Relaxed surfaces of UCo2Si2 (I4/mmm)

Miller indices refer to the conventional cell with roughly a = 3.9 Å, c = 9.6 Å. A slab's termination, or an adsorbate's site, needn't be the most stable one. Unless it was free, the lattice is the bulk crystal's, which may come from another functional.

A (103) slab (6 Co, 6 Si and 3 U atoms, net moment 3.5 μB), relaxed in RPBE:
15
Lattice="3.9956 0 0 -1.9978 7.6133 0 0 0 21.5798" pbc="T T F"
Si 0 6.559 7.91
Co 1.998 1.202 8.533
Si 0 2.248 8.477
U 1.998 4.495 8.473
Co 1.998 7.263 8.888
Co 0 5.883 10.165
Si 0 3.614 10.511
U 1.998 1.322 10.79
Si 1.998 6.644 11.068
Co 1.998 4.375 11.415
Co 0 2.995 12.692
Co 1.998 1.443 13.047
Si 0 0.396 13.103
U 0 5.763 13.106
Si 1.998 3.699 13.669

A (103) slab with N added as an adsorbate (12 Co, 1 N, 12 Si and 6 U atoms, net moment 6.5 μB), relaxed in RPBE with the first 16 atoms held:
31
Lattice="1.9978 7.6133 0 -7.9913 0 0 0 0 21.5798" pbc="T T F"
Si -3.996 6.559 6.66
Si 0 6.559 6.66
Si -3.996 2.248 7.227
Si 0 2.248 7.227
U -5.993 4.495 7.223
U -1.998 4.495 7.223
Co -5.993 1.202 7.283
Co -1.998 1.202 7.283
Co -5.993 7.263 7.638
Co -1.998 7.263 7.638
Co -3.996 5.883 8.915
Co 0 5.883 8.915
Si -3.996 3.614 9.261
Si 0 3.614 9.261
U -5.993 1.322 9.54
U -1.998 1.322 9.54
Si -5.996 6.643 9.822
Si -1.993 6.615 9.855
Co -5.997 4.361 10.063
Co -1.995 4.354 10.131
Co -3.991 3.021 11.435
Co -0.006 3.005 11.424
Si -0.013 0.56 11.726
Co -2.035 1.49 11.813
Si -3.976 0.36 11.893
Co -5.956 1.401 11.859
U -4.123 5.811 12.001
U 0.138 5.833 12.014
Si -6.003 3.635 12.294
Si -1.985 3.779 12.378
N -5.989 5.278 13.043

A (103) slab with N added as an adsorbate (12 Co, 1 N, 12 Si and 6 U atoms, net moment 6.4 μB), relaxed in RPBE with the first 16 atoms held:
31
Lattice="1.9978 7.6133 0 -7.9913 0 0 0 0 21.5798" pbc="T T F"
Si -3.996 6.559 6.66
Si 0 6.559 6.66
Si -3.996 2.248 7.227
Si 0 2.248 7.227
U -5.993 4.495 7.223
U -1.998 4.495 7.223
Co -5.993 1.202 7.283
Co -1.998 1.202 7.283
Co -5.993 7.263 7.638
Co -1.998 7.263 7.638
Co -3.996 5.883 8.915
Co 0 5.883 8.915
Si -3.996 3.614 9.261
Si 0 3.614 9.261
U -5.993 1.322 9.54
U -1.998 1.322 9.54
Si -2 6.662 9.789
Si -5.991 6.616 9.854
Co -5.992 4.358 10.138
Co -2 4.396 10.145
Co -4.005 3.017 11.447
Co 0.008 3.009 11.435
Si 0.027 0.414 11.837
Co -1.976 1.416 11.781
Co -6.012 1.529 11.791
Si -4.017 0.559 11.876
U -3.859 5.866 12.01
U -0.142 5.862 12.02
Si -1.997 3.619 12.341
Si -5.996 3.815 12.39
N -2.011 6.627 12.862

A (103) slab with O added as an adsorbate (12 Co, 1 O, 12 Si and 6 U atoms, net moment 3.3 μB), relaxed in RPBE with the first 16 atoms held:
31
Lattice="1.9978 7.6133 0 -7.9913 0 0 0 0 21.5798" pbc="T T F"
Si -3.996 6.559 6.66
Si 0 6.559 6.66
Si -3.996 2.248 7.227
Si 0 2.248 7.227
U -5.993 4.495 7.223
U -1.998 4.495 7.223
Co -5.993 1.202 7.283
Co -1.998 1.202 7.283
Co -5.993 7.263 7.638
Co -1.998 7.263 7.638
Co -3.996 5.883 8.915
Co 0 5.883 8.915
Si -3.996 3.614 9.261
Si 0 3.614 9.261
U -5.993 1.322 9.54
U -1.998 1.322 9.54
Si -5.994 6.64 9.823
Si -1.997 6.622 9.852
Co -5.996 4.37 10.093
Co -1.995 4.36 10.134
Co -3.986 3.004 11.431
Co -0.004 3 11.426
Si -0.015 0.522 11.744
Co -2.025 1.478 11.824
Si -3.971 0.365 11.889
Co -5.962 1.381 11.879
U -4.092 5.822 11.972
U 0.1 5.821 11.967
Si -5.994 3.608 12.282
Si -1.99 3.763 12.38
O -5.982 5.09 13.191

A (103) slab with O added as an adsorbate (12 Co, 1 O, 12 Si and 6 U atoms, net moment 7 μB), relaxed in RPBE with the first 16 atoms held:
31
Lattice="1.9978 7.6133 0 -7.9913 0 0 0 0 21.5798" pbc="T T F"
Si -3.996 6.559 6.66
Si 0 6.559 6.66
Si -3.996 2.248 7.227
Si 0 2.248 7.227
U -5.993 4.495 7.223
U -1.998 4.495 7.223
Co -5.993 1.202 7.283
Co -1.998 1.202 7.283
Co -5.993 7.263 7.638
Co -1.998 7.263 7.638
Co -3.996 5.883 8.915
Co 0 5.883 8.915
Si -3.996 3.614 9.261
Si 0 3.614 9.261
U -5.993 1.322 9.54
U -1.998 1.322 9.54
Si -1.996 6.617 9.848
Si -5.995 6.662 9.797
Co -1.995 4.356 10.148
Co -5.996 4.399 10.162
Co -3.988 3.006 11.433
Co -0.007 3.007 11.447
Si -3.973 0.402 11.842
Co -5.976 1.413 11.782
Co -2.015 1.511 11.79
Si -0.02 0.551 11.873
U -4.091 5.826 11.975
U 0.093 5.829 11.973
Si -5.99 3.617 12.366
Si -1.999 3.789 12.403
O -6.015 6.746 12.935
